Relaxed structures from a DFT study of O on Si's site at the coherent twin boundary on (111) in SiC (F-43m)

They can include metastable forms and reference structures, such as a clean host or a free molecule. Learned potentials proposed many of the starting structures, and made any amorphous part.

A guest at one site (C168OSi167), relaxed in r2SCAN:
336
Lattice="9.2414 -5.3355 0 0 10.671 0 0 0 35.2273" pbc="T T T"
C 4.622 -2.668 1.876
C 7.702 -2.668 1.876
C 0.001 0 1.876
C 3.082 0 1.876
C 6.162 0 1.876
C 1.541 2.668 1.876
C 4.622 2.668 1.876
C 7.702 2.668 1.876
C 0.001 5.335 1.876
C 3.081 5.336 1.876
C 6.162 5.336 1.876
C 1.541 8.003 1.876
Si 6.162 -3.557 2.503
Si 1.541 -0.889 2.503
Si 4.622 -0.889 2.503
Si 7.702 -0.89 2.503
Si 0.001 1.778 2.503
Si 3.082 1.779 2.503
Si 6.162 1.779 2.503
Si 1.541 4.446 2.503
Si 4.621 4.447 2.503
Si 7.702 4.446 2.503
Si 0.001 7.114 2.503
Si 3.082 7.114 2.503
C 6.162 -3.557 4.39
C 1.542 -0.889 4.39
C 4.622 -0.889 4.39
C 7.702 -0.89 4.39
C 0.001 1.778 4.39
C 3.082 1.779 4.39
C 6.162 1.779 4.389
C 1.541 4.446 4.39
C 4.621 4.447 4.39
C 7.702 4.446 4.39
C 0.001 7.114 4.389
C 3.082 7.114 4.389
Si 7.702 -4.446 5.016
Si 3.082 -1.778 5.016
Si 6.162 -1.778 5.017
Si 1.542 0.89 5.016
Si 4.622 0.89 5.017
Si 7.702 0.889 5.015
Si 0.001 3.557 5.017
Si 3.082 3.557 5.017
Si 6.161 3.558 5.016
Si 1.542 6.224 5.015
Si 4.622 6.225 5.017
Si 0.001 8.892 5.015
C 7.702 -4.445 6.902
C 3.083 -1.778 6.902
C 6.162 -1.778 6.903
C 1.542 0.89 6.902
C 4.622 0.89 6.904
C 7.701 0.888 6.9
C 0.001 3.557 6.903
C 3.082 3.557 6.904
C 6.161 3.558 6.902
C 1.543 6.224 6.9
C 4.622 6.225 6.904
C 0.001 8.892 6.901
Si 4.622 -2.668 7.536
Si 7.702 -2.667 7.536
Si 0.001 0.001 7.531
Si 3.081 0 7.535
Si 6.161 -0.001 7.536
Si 1.542 2.669 7.536
Si 4.622 2.668 7.536
Si 7.7 2.666 7.529
Si 0.001 5.338 7.531
Si 3.082 5.335 7.536
Si 6.162 5.336 7.535
Si 1.543 8.002 7.529
C 4.622 -2.668 9.429
C 7.702 -2.665 9.429
C 0.001 -0.001 9.422
C 3.081 0.001 9.428
C 6.16 -0.001 9.429
C 1.542 2.67 9.429
C 4.622 2.668 9.43
C 7.699 2.665 9.418
C 0.001 5.341 9.421
C 3.083 5.335 9.429
C 6.163 5.336 9.428
C 1.545 8.001 9.418
Si 3.08 -1.779 10.05
Si 0.001 3.566 10.048
Si 6.163 3.556 10.05
Si 0.001 8.885 10.029
Si 7.704 -4.445 10.051
Si 6.16 -1.778 10.058
Si 1.539 0.891 10.051
Si 4.621 0.889 10.056
Si 7.701 0.889 10.05
Si 3.083 3.557 10.058
Si 1.543 6.225 10.05
Si 4.623 6.225 10.056
C 7.708 -4.447 11.939
C 6.156 -1.779 11.948
C 1.536 0.888 11.939
C 4.618 0.889 11.945
C 7.698 0.888 11.938
C 0.001 3.574 11.927
C 3.088 3.557 11.948
C 6.168 3.555 11.94
C 1.545 6.224 11.938
C 4.625 6.225 11.945
C 0.001 8.874 11.902
C 3.075 8.891 11.94
Si 7.726 4.437 12.531
Si 1.517 9.772 12.531
Si 6.168 -3.559 12.574
Si 4.608 -0.889 12.573
Si 7.698 -0.888 12.573
Si 0.001 1.79 12.559
Si 3.076 1.777 12.574
Si 6.162 1.777 12.57
Si 1.546 4.448 12.573
Si 4.636 4.446 12.573
Si 0.001 7.103 12.562
Si 3.082 7.113 12.57
C 0.001 2.027 14.384
C 7.852 4.382 14.414
C 1.392 9.718 14.414
C 6.173 -3.556 14.463
C 4.559 -0.889 14.462
C 7.674 -0.872 14.462
C 3.071 1.779 14.463
C 6.158 1.781 14.458
C 4.685 4.446 14.462
C 1.57 4.463 14.462
C 0.001 7.075 14.453
C 3.086 7.117 14.458
O 0.001 10.289 14.823
Si 7.69 -2.65 15.101
Si 2.983 0.008 15.097
Si 6.127 0.006 15.091
Si 7.723 2.625 15.092
Si 1.554 2.686 15.101
Si 4.627 2.666 15.092
Si 0.001 5.316 15.09
Si 3.116 5.342 15.091
Si 6.26 5.343 15.097
Si 1.52 7.961 15.092
Si 4.616 8.002 15.092
C 4.619 -2.667 16.978
C 7.697 -2.662 16.986
C 3.062 0 16.978
C 6.152 0.001 16.978
C 1.547 2.673 16.986
C 4.624 2.669 16.978
C 7.708 2.66 16.975
C 0.001 5.328 16.978
C 3.092 5.336 16.978
C 6.181 5.336 16.978
C 1.535 7.996 16.975
C 0.001 0.006 17.243
Si 7.695 -4.431 17.631
Si 6.156 -1.776 17.611
Si 1.549 0.905 17.63
Si 4.613 0.89 17.604
Si 7.701 0.882 17.606
Si 0.001 3.554 17.612
Si 3.087 3.559 17.611
Si 6.17 3.555 17.605
Si 1.542 6.218 17.606
Si 4.63 6.225 17.604
Si 0.001 8.879 17.622
Si 3.073 8.89 17.605
C 7.692 -4.437 19.523
C 6.158 -1.777 19.498
C 1.551 0.898 19.523
C 4.619 0.89 19.493
C 7.702 0.885 19.495
C 0.001 3.556 19.499
C 3.086 3.559 19.498
C 6.165 3.557 19.493
C 1.542 6.221 19.495
C 4.625 6.226 19.493
C 0.001 8.878 19.516
C 3.078 8.892 19.493
Si 6.156 -3.552 20.136
Si 1.539 -0.889 20.129
Si 4.618 -0.888 20.123
Si 7.701 -0.892 20.125
Si 0.001 1.78 20.135
Si 3.087 1.784 20.136
Si 6.162 1.778 20.121
Si 1.543 4.444 20.125
Si 4.626 4.448 20.123
Si 7.704 4.446 20.129
Si 0.001 7.105 20.132
Si 3.081 7.113 20.121
C 6.157 -3.554 22.021
C 1.542 -0.89 22.016
C 4.619 -0.888 22.012
C 7.701 -0.89 22.013
C 0.001 1.78 22.02
C 3.086 1.782 22.021
C 6.162 1.778 22.01
C 1.542 4.445 22.013
C 4.624 4.447 22.012
C 7.702 4.446 22.016
C 0.001 7.108 22.018
C 3.081 7.114 22.01
Si 4.618 -2.666 22.642
Si 7.701 -2.667 22.644
Si 0.001 0 22.642
Si 3.081 0.001 22.642
Si 6.161 0 22.638
Si 1.542 2.668 22.644
Si 4.625 2.67 22.642
Si 7.702 2.666 22.64
Si 0.001 5.332 22.642
Si 3.082 5.336 22.638
Si 6.162 5.337 22.642
Si 1.541 8.002 22.64
C 4.62 -2.667 24.528
C 7.701 -2.667 24.529
C 0.001 0 24.528
C 3.081 0 24.528
C 6.161 0 24.525
C 1.542 2.668 24.529
C 4.624 2.669 24.528
C 7.702 2.667 24.527
C 0.001 5.334 24.528
C 3.082 5.336 24.525
C 6.162 5.336 24.528
C 1.541 8.003 24.527
Si 7.702 -4.446 25.16
Si 3.08 -1.778 25.16
Si 6.161 -1.778 25.159
Si 1.541 0.889 25.16
Si 4.622 0.89 25.159
Si 7.702 0.889 25.158
Si 0.001 3.556 25.16
Si 3.082 3.558 25.159
Si 6.163 3.557 25.16
Si 1.541 6.224 25.158
Si 4.621 6.225 25.159
Si 0.001 8.892 25.159
C 7.702 -4.446 27.051
C 3.081 -1.778 27.051
C 6.161 -1.778 27.051
C 1.541 0.889 27.051
C 4.622 0.89 27.051
C 7.702 0.889 27.051
C 0.001 3.557 27.052
C 3.082 3.557 27.051
C 6.162 3.557 27.051
C 1.541 6.225 27.051
C 4.621 6.225 27.051
C 0.001 8.892 27.051
Si 4.621 -2.668 27.676
Si 7.702 -2.668 27.676
Si 0.001 0 27.676
Si 3.081 0 27.676
Si 6.162 0 27.676
Si 1.541 2.668 27.676
Si 4.622 2.668 27.676
Si 7.702 2.668 27.676
Si 0.001 5.335 27.676
Si 3.081 5.336 27.676
Si 6.162 5.336 27.676
Si 1.541 8.003 27.676
C 4.622 -2.668 29.562
C 7.702 -2.668 29.562
C 0.001 0 29.562
C 3.081 0 29.562
C 6.162 0 29.562
C 1.541 2.668 29.562
C 4.622 2.668 29.562
C 7.702 2.668 29.562
C 0.001 5.336 29.562
C 3.081 5.336 29.562
C 6.162 5.336 29.562
C 1.541 8.003 29.562
Si 6.162 -3.557 30.19
Si 1.541 -0.889 30.189
Si 4.622 -0.889 30.189
Si 7.702 -0.889 30.189
Si 0.001 1.779 30.189
Si 3.081 1.779 30.19
Si 6.162 1.779 30.189
Si 1.541 4.446 30.189
Si 4.622 4.446 30.189
Si 7.702 4.446 30.189
Si 0.001 7.114 30.19
Si 3.081 7.114 30.189
C 6.162 -3.557 32.076
C 1.541 -0.889 32.076
C 4.622 -0.889 32.076
C 7.702 -0.889 32.076
C 0.001 1.779 32.076
C 3.081 1.779 32.076
C 6.162 1.779 32.076
C 1.541 4.446 32.076
C 4.622 4.446 32.076
C 7.702 4.446 32.076
C 0.001 7.114 32.076
C 3.081 7.114 32.076
Si 7.702 -4.446 32.703
Si 3.081 -1.778 32.703
Si 6.162 -1.778 32.703
Si 1.541 0.889 32.703
Si 4.622 0.889 32.703
Si 7.702 0.889 32.703
Si 0.001 3.557 32.703
Si 3.081 3.557 32.703
Si 6.162 3.557 32.703
Si 1.541 6.225 32.703
Si 4.622 6.225 32.703
Si 0.001 8.893 32.703
C 7.702 -4.446 34.59
C 3.081 -1.778 34.59
C 6.162 -1.778 34.59
C 1.541 0.889 34.59
C 4.622 0.889 34.59
C 7.702 0.889 34.59
C 0.001 3.557 34.59
C 3.081 3.557 34.59
C 6.162 3.557 34.59
C 1.541 6.225 34.59
C 4.622 6.225 34.59
C 0.001 8.893 34.59
Si 4.622 -2.668 35.217
Si 7.702 -2.668 35.217
Si 0.001 0 35.217
Si 3.082 0 35.217
Si 6.162 0 35.217
Si 1.541 2.668 35.217
Si 4.622 2.668 35.217
Si 7.702 2.668 35.217
Si 0.001 5.335 35.217
Si 3.081 5.336 35.217
Si 6.162 5.336 35.217
Si 1.541 8.003 35.217

A guest at one site (C168OSi167), relaxed in r2SCAN:
336
Lattice="9.2414 -5.3355 0 0 10.671 0 0 0 35.2273" pbc="T T T"
C 4.621 -2.669 1.878
C 7.698 -2.667 1.866
C 0 -0.001 1.871
C 3.079 -0.002 1.877
C 6.159 -0.001 1.878
C 1.543 2.669 1.866
C 4.62 2.667 1.878
C 7.7 2.664 1.878
C 0 5.328 1.87
C 3.082 5.335 1.878
C 6.162 5.333 1.877
C 1.541 8 1.878
Si 6.162 -3.558 2.5
Si 4.619 -0.89 2.507
Si 7.7 -0.891 2.501
Si 0 1.784 2.48
Si 3.079 1.778 2.5
Si 6.159 1.777 2.509
Si 1.542 4.445 2.501
Si 4.622 4.445 2.507
Si 7.703 4.443 2.502
Si 0 7.104 2.498
Si 3.082 7.112 2.509
Si 1.538 9.779 2.502
C 6.167 -3.557 4.391
C 4.617 -0.891 4.396
C 7.697 -0.891 4.389
C 0 1.795 4.354
C 3.075 1.779 4.391
C 6.155 1.777 4.4
C 1.544 4.445 4.389
C 4.624 4.445 4.396
C 7.707 4.446 4.391
C 0 7.095 4.377
C 3.086 7.113 4.4
C 1.534 9.782 4.391
Si 7.724 -4.438 4.982
Si 6.161 -1.779 5.02
Si 1.517 0.898 4.982
Si 4.607 0.888 5.024
Si 7.697 0.886 5.023
Si 0 3.566 5.013
Si 3.081 3.556 5.02
Si 6.166 3.558 5.025
Si 1.545 6.221 5.023
Si 4.634 6.223 5.024
Si 0 8.879 5.01
Si 3.075 8.893 5.025
C 0 8.639 6.833
C 7.852 -4.384 6.865
C 6.157 -1.784 6.908
C 4.558 0.888 6.912
C 7.672 0.869 6.911
C 1.39 0.951 6.865
C 0 3.593 6.905
C 3.084 3.551 6.908
C 6.172 3.556 6.913
C 1.569 6.205 6.911
C 4.683 6.224 6.912
C 3.069 8.891 6.913
O 0 0.369 7.262
Si 4.626 -2.666 7.547
Si 6.126 -0.009 7.545
Si 4.616 2.669 7.547
Si 3.115 5.326 7.545
Si 0 5.351 7.544
Si 7.722 -2.628 7.551
Si 2.982 -0.008 7.553
Si 7.689 2.646 7.552
Si 1.519 2.707 7.551
Si 6.259 5.327 7.553
Si 1.552 7.982 7.552
C 4.619 -2.665 9.438
C 7.703 -2.66 9.44
C 3.063 0.002 9.439
C 6.151 -0.001 9.437
C 1.538 2.675 9.44
C 4.622 2.67 9.438
C 7.697 2.659 9.44
C 0 5.338 9.439
C 3.09 5.334 9.437
C 6.178 5.338 9.439
C 1.544 7.995 9.44
C 0 10.667 9.689
Si 7.696 -4.434 10.086
Si 6.158 -1.777 10.067
Si 1.545 0.902 10.086
Si 4.613 0.89 10.061
Si 7.697 0.886 10.066
Si 0 3.561 10.072
Si 3.084 3.559 10.067
Si 6.167 3.557 10.067
Si 1.544 6.221 10.066
Si 4.628 6.226 10.061
Si 0 8.872 10.066
Si 3.075 8.892 10.067
C 7.692 -4.436 11.978
C 3.079 -1.777 11.953
C 6.159 -1.777 11.955
C 1.55 0.9 11.978
C 4.619 0.891 11.951
C 7.7 0.886 11.953
C 0 3.559 11.957
C 3.083 3.559 11.955
C 6.162 3.559 11.953
C 1.542 6.222 11.953
C 4.623 6.227 11.951
C 0 8.879 11.967
Si 6.155 -3.552 12.593
Si 1.538 -0.888 12.584
Si 4.619 -0.887 12.581
Si 7.7 -0.89 12.584
Si 0 1.782 12.591
Si 3.086 1.784 12.593
Si 6.161 1.779 12.58
Si 1.542 4.446 12.584
Si 4.623 4.449 12.581
Si 7.703 4.447 12.584
Si 0 7.107 12.588
Si 3.08 7.114 12.58
C 6.157 -3.554 14.477
C 1.54 -0.889 14.472
C 4.62 -0.888 14.469
C 7.7 -0.889 14.471
C 0 1.781 14.477
C 3.085 1.782 14.477
C 6.161 1.779 14.468
C 1.541 4.446 14.471
C 4.622 4.448 14.469
C 7.701 4.447 14.472
C 0 7.11 14.474
C 3.08 7.115 14.468
Si 4.618 -2.665 15.1
Si 7.7 -2.667 15.101
Si 0 0.001 15.099
Si 3.08 0.001 15.099
Si 6.16 0.001 15.097
Si 1.542 2.669 15.101
Si 4.623 2.67 15.1
Si 7.702 2.667 15.098
Si 0 5.333 15.1
Si 3.081 5.336 15.097
Si 6.161 5.337 15.099
Si 1.54 8.003 15.098
C 4.619 -2.666 16.986
C 7.701 -2.667 16.987
C 0 0 16.986
C 3.081 0.001 16.986
C 6.161 0.001 16.984
C 1.541 2.669 16.987
C 4.622 2.669 16.986
C 7.701 2.668 16.985
C 0 5.334 16.986
C 3.081 5.336 16.984
C 6.161 5.336 16.986
C 1.54 8.003 16.985
Si 7.701 -4.446 17.613
Si 3.08 -1.778 17.613
Si 6.16 -1.778 17.613
Si 1.54 0.89 17.613
Si 4.621 0.89 17.612
Si 7.701 0.889 17.612
Si 0 3.557 17.614
Si 3.081 3.558 17.613
Si 6.162 3.558 17.613
Si 1.54 6.225 17.612
Si 4.621 6.226 17.612
Si 0 8.893 17.612
C 7.701 -4.446 19.5
C 3.08 -1.778 19.5
C 6.161 -1.778 19.499
C 1.54 0.889 19.5
C 4.621 0.89 19.499
C 7.701 0.889 19.499
C 0 3.557 19.5
C 3.081 3.558 19.499
C 6.162 3.557 19.5
C 1.54 6.225 19.499
C 4.621 6.225 19.499
C 0 8.893 19.499
Si 6.161 -3.557 20.126
Si 1.54 -0.889 20.126
Si 4.621 -0.889 20.126
Si 7.701 -0.889 20.126
Si 0 1.779 20.127
Si 3.081 1.779 20.126
Si 6.161 1.779 20.126
Si 1.54 4.446 20.126
Si 4.621 4.447 20.126
Si 7.701 4.446 20.126
Si 0 7.114 20.126
Si 3.08 7.114 20.126
C 6.161 -3.557 22.013
C 1.54 -0.889 22.013
C 4.621 -0.889 22.013
C 7.701 -0.889 22.013
C 0 1.778 22.013
C 3.081 1.779 22.013
C 6.161 1.779 22.013
C 1.54 4.446 22.013
C 4.621 4.446 22.013
C 7.701 4.446 22.013
C 0 7.114 22.013
C 3.081 7.114 22.013
Si 4.621 -2.668 22.64
Si 7.701 -2.668 22.64
Si 0 0 22.64
Si 3.08 0 22.64
Si 6.161 0 22.64
Si 1.54 2.668 22.64
Si 4.621 2.668 22.64
Si 7.701 2.668 22.64
Si 0 5.335 22.64
Si 3.081 5.336 22.64
Si 6.161 5.336 22.64
Si 1.54 8.003 22.64
C 4.621 -2.668 24.526
C 7.701 -2.668 24.526
C 0 0 24.526
C 3.08 0 24.526
C 6.161 0 24.526
C 1.54 2.668 24.526
C 4.621 2.668 24.526
C 7.701 2.668 24.526
C 0 5.335 24.526
C 3.081 5.335 24.526
C 6.161 5.335 24.526
C 1.54 8.003 24.526
Si 7.701 -4.447 25.157
Si 3.08 -1.779 25.157
Si 6.161 -1.779 25.157
Si 1.54 0.889 25.157
Si 4.621 0.889 25.157
Si 7.701 0.889 25.157
Si 0 3.557 25.157
Si 3.081 3.557 25.157
Si 6.161 3.557 25.157
Si 1.54 6.224 25.157
Si 4.621 6.225 25.157
Si 0 8.892 25.157
C 7.701 -4.447 27.049
C 3.08 -1.779 27.049
C 6.161 -1.779 27.049
C 1.54 0.889 27.049
C 4.621 0.889 27.049
C 7.701 0.889 27.049
C 0 3.557 27.049
C 3.081 3.557 27.049
C 6.161 3.557 27.049
C 1.54 6.224 27.049
C 4.621 6.224 27.049
C 0 8.892 27.049
Si 4.621 -2.668 27.674
Si 7.701 -2.668 27.674
Si 0 -0.001 27.674
Si 3.08 0 27.674
Si 6.161 0 27.674
Si 1.54 2.667 27.674
Si 4.621 2.667 27.674
Si 7.701 2.667 27.675
Si 0 5.335 27.674
Si 3.081 5.335 27.674
Si 6.161 5.335 27.674
Si 1.54 8.003 27.675
C 4.621 -2.668 29.561
C 7.701 -2.668 29.56
C 3.08 -0.001 29.561
C 6.161 -0.001 29.561
C 1.54 2.667 29.56
C 4.621 2.667 29.561
C 7.701 2.667 29.561
C 0 5.335 29.56
C 3.081 5.335 29.561
C 6.161 5.335 29.561
C 1.54 8.002 29.561
C 0 10.67 29.56
Si 6.161 -3.558 30.188
Si 4.62 -0.89 30.188
Si 7.701 -0.89 30.188
Si 0 1.777 30.187
Si 3.08 1.778 30.188
Si 6.161 1.778 30.188
Si 1.54 4.446 30.188
Si 4.621 4.446 30.188
Si 7.701 4.445 30.188
Si 0 7.113 30.188
Si 3.081 7.113 30.188
Si 1.54 9.781 30.188
C 6.161 -3.558 32.075
C 4.62 -0.89 32.075
C 7.701 -0.89 32.074
C 0 1.777 32.073
C 3.081 1.778 32.075
C 6.161 1.778 32.075
C 1.541 4.445 32.074
C 4.621 4.446 32.075
C 7.701 4.445 32.075
C 0 7.112 32.075
C 3.081 7.113 32.075
C 1.54 9.78 32.075
Si 6.16 -1.779 32.701
Si 1.54 0.888 32.701
Si 4.62 0.889 32.702
Si 7.701 0.888 32.702
Si 0 3.556 32.699
Si 3.081 3.557 32.701
Si 6.161 3.556 32.702
Si 1.541 6.223 32.702
Si 4.621 6.224 32.702
Si 7.701 6.223 32.701
Si 0 8.891 32.702
Si 3.08 8.891 32.702
C 6.159 -1.778 34.587
C 1.541 0.888 34.587
C 4.62 0.889 34.59
C 7.701 0.887 34.589
C 0 3.555 34.584
C 3.082 3.557 34.587
C 6.161 3.556 34.59
C 1.541 6.223 34.589
C 4.621 6.224 34.59
C 7.701 6.223 34.587
C 0 8.89 34.589
C 3.08 8.891 34.59
Si 4.62 -2.668 35.217
Si 7.699 -2.668 35.21
Si 3.08 -0.001 35.217
Si 6.16 -0.001 35.217
Si 1.542 2.668 35.21
Si 4.621 2.667 35.217
Si 7.7 2.665 35.217
Si 0 5.332 35.213
Si 3.081 5.335 35.217
Si 6.161 5.334 35.217
Si 1.541 8.001 35.217
Si 0 10.669 35.213
